Relaxed surfaces of ZrTa3C (Pnma)

Miller indices refer to the conventional cell with roughly a = 8.4 Å, b = 3.3 Å, c = 11.4 Å. A slab's termination, or an adsorbate's site, needn't be the most stable one. Unless it was free, the lattice is the bulk crystal's, which may come from another functional.

A (100) slab with Zr4 beyond the crystal's formula (12 C, 36 Ta and 16 Zr atoms), relaxed in r2SCAN:
64
Lattice="3.319 0 0 0 22.8249 0 0 0 29.3292" pbc="T T F"
Ta 2.489 2.361 7.625
Zr 0.83 22.591 7.956
Zr 0.83 8.688 8.607
Ta 0.83 19.827 8.961
Zr 2.489 5.511 9.222
Zr 2.489 17.075 9.165
Ta 0.83 14.682 9.44
C 2.489 9.941 9.498
C 2.489 21.384 9.514
Ta 0.83 3.11 9.595
Ta 2.489 12.443 9.838
Ta 2.489 0.943 10.111
Ta 0.83 10.56 10.802
Ta 2.489 8.14 10.964
Ta 0.83 21.859 11.02
Ta 2.489 19.615 11.176
C 0.83 12.921 11.486
Ta 2.489 14.642 11.62
C 0.83 1.47 11.738
Ta 2.489 3.171 11.842
Zr 0.83 5.831 11.975
Zr 0.83 17.295 11.956
Zr 2.489 11.688 13.047
Ta 0.83 8.872 13.116
Zr 2.489 0.187 13.304
Ta 0.83 20.278 13.334
C 2.489 7.247 13.435
C 2.489 18.621 13.53
Ta 0.83 14.002 13.76
Ta 0.83 2.538 13.978
Ta 2.489 16.173 14.212
Ta 2.489 4.719 14.295
Ta 0.83 6.693 15.034
Ta 0.83 18.064 15.117
Ta 2.489 8.875 15.351
Ta 2.489 20.236 15.57
C 0.83 15.616 15.799
C 0.83 4.165 15.894
Zr 0.83 11.225 16.025
Ta 2.489 13.959 15.995
Ta 2.489 2.541 16.213
Zr 0.83 22.55 16.282
Zr 2.489 5.581 17.354
Zr 2.489 16.942 17.374
Ta 0.83 8.242 17.487
C 2.489 9.943 17.591
Ta 0.83 19.595 17.709
C 2.489 21.317 17.844
Ta 0.83 14.622 18.153
Ta 2.489 12.378 18.309
Ta 0.83 3.273 18.365
Ta 2.489 0.853 18.527
Ta 0.83 10.469 19.219
Ta 0.83 21.794 19.491
Ta 2.489 8.302 19.735
C 0.83 1.471 19.831
C 0.83 12.854 19.815
Ta 2.489 19.555 19.889
Zr 0.83 5.901 20.108
Zr 0.83 17.162 20.164
Ta 2.489 14.411 20.368
Zr 2.489 2.725 20.722
Zr 2.489 11.646 21.373
Ta 0.83 9.052 21.704

A (100) slab (6 C, 18 Ta and 6 Zr atoms), relaxed in r2SCAN:
30
Lattice="3.319 0 0 0 11.4125 0 0 0 26.9464" pbc="T T F"
Ta 0.83 5.763 7.328
Ta 2.489 7.902 7.454
Ta 2.489 3.051 8.456
Zr 0.83 11.21 8.708
C 0.83 4.411 8.898
Ta 0.83 8.419 9.589
Zr 2.489 5.759 9.934
C 2.489 10.114 10.246
Ta 0.83 3.274 10.732
Ta 2.489 1.077 10.868
Ta 0.83 10.558 11.739
Ta 2.489 8.266 11.939
C 0.83 1.554 12.546
Ta 2.489 3.221 12.893
Zr 0.83 5.949 12.897
Zr 2.489 0.243 14.049
Ta 0.83 8.927 14.053
C 2.489 7.26 14.401
Ta 0.83 2.56 15.008
Ta 2.489 4.852 15.208
Ta 0.83 6.784 16.078
Ta 2.489 8.98 16.214
C 0.83 4.407 16.7
Zr 0.83 0.053 17.013
Ta 2.489 2.713 17.357
C 2.489 10.117 18.048
Zr 2.489 5.503 18.239
Ta 0.83 8.757 18.491
Ta 0.83 2.195 19.493
Ta 2.489 0.057 19.619

A (100) slab with CTaZr5 beyond the crystal's formula (12 C, 34 Ta and 16 Zr atoms), relaxed in r2SCAN:
62
Lattice="6.638 0 0 0 11.4125 0 0 0 29.0161" pbc="T T F"
Zr 4.149 10.854 7.84
Zr 0.831 8.865 8.409
Ta 4.147 8.379 8.72
Zr 2.532 5.657 9.115
Zr 5.764 5.652 9.121
Ta 4.146 3.185 9.314
Ta 0.834 3.343 9.357
C 2.567 9.987 9.379
C 5.729 9.985 9.377
Ta 2.499 1.023 9.769
Ta 5.8 1.024 9.771
Ta 0.83 10.562 10.724
Ta 4.149 10.52 10.824
Ta 2.457 8.2 10.92
Ta 5.841 8.197 10.919
C 4.148 1.512 11.405
C 0.83 1.442 11.485
Ta 2.484 3.205 11.529
Ta 5.815 3.204 11.527
Zr 0.83 5.835 11.837
Zr 4.147 5.884 11.841
Zr 2.483 0.248 13.021
Zr 5.816 0.244 13.029
Ta 0.83 8.882 13.083
Ta 4.147 8.885 13.1
C 2.485 7.245 13.332
C 5.811 7.244 13.339
Ta 0.825 2.573 13.682
Ta 4.155 2.583 13.679
Ta 2.492 4.734 14.091
Ta 5.806 4.741 14.092
Ta 0.832 6.672 14.924
Ta 4.146 6.678 14.925
Ta 2.483 8.829 15.337
Ta 5.813 8.84 15.334
C 0.827 4.168 15.677
C 4.153 4.168 15.684
Ta 2.491 2.528 15.917
Ta 5.808 2.531 15.933
Zr 0.822 11.168 15.987
Zr 4.155 11.164 15.995
Zr 2.491 5.528 17.175
Zr 5.808 5.577 17.179
Ta 0.823 8.208 17.489
Ta 4.154 8.207 17.487
C 5.808 9.97 17.531
C 2.49 9.9 17.611
Ta 0.797 3.216 18.097
Ta 4.182 3.213 18.096
Ta 2.489 0.892 18.192
Ta 5.808 0.85 18.292
Ta 0.838 10.388 19.245
Ta 4.139 10.39 19.247
C 0.909 1.427 19.639
C 4.071 1.426 19.637
Ta 5.805 8.07 19.659
Ta 2.492 8.227 19.703
Zr 0.874 5.76 19.896
Zr 4.106 5.756 19.901
Ta 2.491 3.034 20.296
Zr 5.807 2.547 20.607
Zr 2.489 0.558 21.176

A (100) slab with Zr2 beyond the crystal's formula (6 C, 18 Ta and 8 Zr atoms), relaxed in r2SCAN:
32
Lattice="3.319 0 0 0 11.4125 0 0 0 29.0161" pbc="T T F"
Zr 0.83 6.185 7.853
Ta 0.83 8.794 8.787
Zr 2.489 0.017 9.002
Ta 0.83 2.38 9.3
C 2.489 7.186 9.328
Ta 2.489 4.67 9.747
Ta 0.83 6.582 10.783
Ta 2.489 8.863 11.045
Ta 2.489 2.479 11.48
C 0.83 4.267 11.455
Zr 0.83 11.218 11.799
Zr 2.489 5.464 13.035
Ta 0.83 8.207 13.171
C 2.489 9.874 13.365
Ta 0.83 3.103 13.618
Ta 2.489 0.951 14.066
Ta 0.83 10.461 14.95
Ta 2.489 8.31 15.398
C 0.83 1.538 15.651
Ta 2.489 3.205 15.845
Zr 0.83 5.948 15.981
Zr 2.489 0.195 17.217
Ta 0.83 8.933 17.536
C 2.489 7.145 17.561
Ta 0.83 2.549 17.971
Ta 2.489 4.83 18.233
Ta 0.83 6.743 19.269
C 0.83 4.226 19.689
Ta 2.489 9.032 19.716
Zr 0.83 11.395 20.014
Ta 2.489 2.619 20.229
Zr 2.489 5.228 21.163

A (100) slab with Ta12Zr8 beyond the crystal's formula (8 C, 36 Ta and 16 Zr atoms), relaxed in r2SCAN:
60
Lattice="6.638 0 0 0 11.4125 0 0 0 29.0161" pbc="T T F"
Zr 2.489 9.983 8.19
Zr 5.808 9.983 8.19
Ta 0.83 7.833 8.848
Ta 4.149 7.833 8.848
Zr 2.489 5.485 9.137
Zr 5.808 5.485 9.137
Ta 0.83 3.201 9.341
Ta 4.149 3.201 9.341
Ta 2.489 1.07 9.793
Ta 5.808 1.07 9.793
Ta 0.83 10.481 10.605
Ta 4.149 10.481 10.605
Ta 2.489 8.241 10.994
Ta 5.808 8.241 10.994
C 0.83 1.487 11.462
C 4.149 1.487 11.462
Ta 2.489 3.213 11.552
Ta 5.808 3.213 11.552
Zr 0.83 5.888 11.82
Zr 4.149 5.888 11.82
Zr 2.489 0.209 12.927
Zr 5.808 0.209 12.927
Ta 0.83 8.901 13.127
Ta 4.149 8.901 13.127
C 2.489 7.262 13.384
C 5.808 7.262 13.384
Ta 0.83 2.543 13.67
Ta 4.149 2.543 13.67
Ta 2.489 4.739 14.084
Ta 5.808 4.739 14.084
Ta 0.83 6.674 14.932
Ta 4.149 6.674 14.932
Ta 2.489 8.87 15.346
Ta 5.808 8.87 15.346
C 0.83 4.151 15.632
C 4.149 4.151 15.632
Ta 2.489 2.512 15.889
Ta 5.808 2.512 15.889
Zr 0.83 11.204 16.089
Zr 4.149 11.204 16.089
Zr 2.489 5.524 17.196
Zr 5.808 5.524 17.196
Ta 0.83 8.2 17.464
Ta 4.149 8.2 17.464
C 2.489 9.925 17.554
C 5.808 9.925 17.554
Ta 0.83 3.172 18.022
Ta 4.149 3.172 18.022
Ta 2.489 0.931 18.411
Ta 5.808 0.931 18.411
Ta 0.83 10.343 19.223
Ta 4.149 10.343 19.223
Ta 2.489 8.211 19.675
Ta 5.808 8.211 19.675
Zr 0.83 5.927 19.879
Zr 4.149 5.927 19.879
Ta 2.489 3.579 20.168
Ta 5.808 3.579 20.168
Zr 0.83 1.43 20.826
Zr 4.149 1.43 20.826
